Computed properties of La2W4Pb2SiGeC2 (I4mm)

This crystal was built from LaW2Si2C (P4/mmm; itself a constructed crystal) by replacing 75% of the Si by Ge in an ordered pattern, then replacing 66.7% of the Ge by Pb in an ordered pattern.

How was it computed?
Structure relaxed by r2SCAN in our DFT code. Relaxed separately: the hybrid HISS (our DFT code) and PBEsol (our DFT code).

Computing times, on virtual CPUs of a shared AMD EPYC server
Method | k-points | One run
r2SCAN (our DFT code) | 6×6×6 | 84 s on 1 CPU
PBEsol (our DFT code) | 6×6×6 | 45 s on 1 CPU
LAK (VASP) | 6×6×6 | not given
HISS (our DFT code) | 6×6×6 | 82 s on 8 CPUs
One run is the wall time to compute the 12-atom cell from scratch, at fixed geometry with those k-points, plus any analysis of its bands, orbitals and charges, which differs between methods.

The formation energy's elemental references include diamond-cubic C. HISS tends to make a metal's bands too wide and its moments too large, so a GGA is often nearer to measurement. HISS is a doubly range-separated hybrid on PBE, with exact exchange only at middle range. The density of states is a broadened average over interpolated bands, and can be 20% or more from the value at the Fermi level itself.

Where are the atoms?
The crystal is tetragonal (I4mm). Its primitive cell in fractional coordinates:
a, b, c = 6.048, 6.048, 7.452 Å; α, β, γ = 113.94°, 113.94°, 90°
C 0.2583 0.2583 0.5166
C 0.7583 0.7583 0.5166
Pb 0.1023 0.6023 0.2046
Pb 0.6046 0.1046 0.2092
Ge 0.3802 0.8802 0.7605
Si 0.8752 0.3752 0.7504
La 0.9833 0.9833 0.9666
La 0.4833 0.4833 0.9666
W 0.5154 0.0154 0.5272
W 0.0118 0.5118 0.5272
W 0.0118 0.0154 0.5272
W 0.5154 0.5118 0.5272

What does the calculation predict?
Property | r2SCAN | HISS | PBEsol
Formation energy (eV/atom) | −0.128 | n/a | −0.117
Volume per atom (Å³) | 18.61 | 18.17 | 18.19
Bulk modulus (GPa) | n/a | n/a | 138
Density of states within 0.4 eV of E_F (states/eV per atom) | 0.45 | 0.30 | 0.50

It has no band gap in r2SCAN. It has none in HISS either.

What is known of its stability?
At 0 K, PBEsol finds no imaginary vibration at the zone centre. Its r2SCAN energy of mixing from La2W4SiGe3C2 and La2W4Pb3SiC2 in the I4mm structure is −36 meV/atom.